Relaxed point defects in LaNi2Sb2 (P4/nmm)

Each is one defect in a periodic cell, named by the atoms that it adds and removes. Nearby atoms may have rearranged, and its site needn't be the most stable one. Unless it was free, the lattice is the bulk crystal's, which may come from another functional.

One Ni vacancy (La10Ni19Sb20), relaxed in r2SCAN:
49
Lattice="8.9986 4.4993 0 4.4993 -8.9986 0 -8.9986 4.4993 -9.9999" pbc="T T T"
Ni -5.646 1.066 -9.997
Ni 3.216 1.103 -9.992
Ni -1.255 1.201 -9.996
Ni -7.848 3.338 -9.995
Sb -1.073 -1.07 -8.773
Sb -5.598 3.33 -8.767
Sb -1.082 3.427 -8.755
Sb 3.412 -1.101 -8.716
Sb 3.419 3.345 -8.74
La -3.327 -3.372 -7.652
La 1.126 -3.366 -7.646
La -3.352 1.128 -7.617
La 1.134 1.145 -7.609
La 1.149 5.622 -7.609
Ni -1.127 -5.629 -6.216
Ni -1.118 -1.121 -6.218
Ni 3.372 -1.12 -6.199
Ni -1.119 3.376 -6.208
Ni 3.379 3.371 -6.208
Sb 1.121 -5.622 -5.014
Sb -1.122 -3.374 -5.006
Sb 3.365 -3.368 -4.999
Sb 1.123 -1.12 -4.992
Sb 5.624 -1.117 -5.003
Sb -1.124 1.126 -4.997
Sb 3.381 1.126 -4.996
Sb 1.126 3.369 -4.988
Sb 5.628 3.366 -5
Sb 3.374 5.614 -4.998
Ni 1.119 -3.375 -3.79
Ni 5.618 -3.372 -3.807
Ni 1.124 1.125 -3.768
Ni 5.628 1.123 -3.781
Ni 5.62 5.622 -3.798
La 3.344 -5.648 -2.384
La 3.35 -1.103 -2.353
La 7.861 -1.126 -2.396
La 3.344 3.343 -2.352
La 7.862 3.373 -2.377
Sb 1.121 -3.401 -1.256
Sb 5.569 -3.369 -1.288
Sb 10.026 -3.396 -1.259
Sb 1.042 1.127 -1.203
Sb 5.646 1.106 -1.238
Ni 10.211 -5.657 -0.003
Ni 5.692 -5.579 -0.001
Ni 5.664 -1.151 -0.004
Ni 10.208 -1.162 -0.006
Ni 7.883 1.21 -0.002
